Relaxed surfaces of SrNbO3 (Pnma)

Miller indices refer to the conventional cell with roughly a = 5.7 Å, b = 8.1 Å, c = 5.7 Å. A slab's termination, or an adsorbate's site, needn't be the most stable one. Unless it was free, the lattice is the bulk crystal's, which may come from another functional.

A (111) slab (12 Nb, 36 O and 12 Sr atoms), relaxed in r2SCAN with the first 26 atoms held:
60
Lattice="8.0468 0 0 4.0199 9.0264 0 0 0 26.2785" pbc="T T F"
O 6.031 5.618 11.302
O 4.231 0.782 11.375
Nb 4.02 5.41 11.432
Nb 8.043 5.41 11.432
O 7.836 1.011 11.489
O 10.055 5.202 11.562
O 3.88 7.268 12.232
Sr 1.962 2.684 12.375
Sr 5.986 2.683 12.376
O 8.155 7.156 12.458
O 6.031 9.005 12.989
Nb 0 0 13.233
Nb 4.023 0 13.233
O 7.836 4.399 13.176
O 4.231 4.627 13.29
O 6.036 0.021 13.477
O 3.911 1.871 14.008
Sr 6.081 6.343 14.09
Sr 10.105 6.343 14.091
O 8.187 1.758 14.233
O 2.011 3.824 14.903
Nb 4.023 3.617 15.034
Nb 8.047 3.617 15.034
O 4.231 8.015 14.977
O 7.836 8.244 15.09
O 6.036 3.409 15.164
O 10.095 7.158 7.725
O 6.035 7.047 8
Nb 4.074 7.299 7.99
Nb 8.149 7.265 7.968
O 3.953 3.162 8.161
O 3.929 0.037 8.671
O 4.064 9.002 8.819
Sr 2.002 4.42 8.891
Sr 5.975 4.456 8.86
O 6.047 1.833 9.477
Nb 4.033 1.859 9.499
O 3.862 6.096 9.526
O 8.225 6.31 9.629
Nb 8.015 1.772 9.662
O 1.991 1.841 9.8
O 7.95 3.65 10.475
Sr 6.117 8.242 10.486
Sr 10.049 8.224 10.509
O 4.131 3.498 10.793
O 7.879 5.535 15.633
O 4.162 5.392 15.938
Sr 5.911 0.928 16.196
Sr 2.079 0.972 16.389
O 10.073 7.126 16.582
O 3.806 2.771 16.755
Nb 4.096 7.408 16.822
O 8.246 3.055 16.854
O 6.008 7.178 17.027
Nb 8.1 7.274 16.977
O 7.913 0.057 17.506
Sr 6.21 4.661 17.512
Sr 10.092 4.657 17.501
O 8.142 8.966 17.654
O 8.157 5.938 18.292
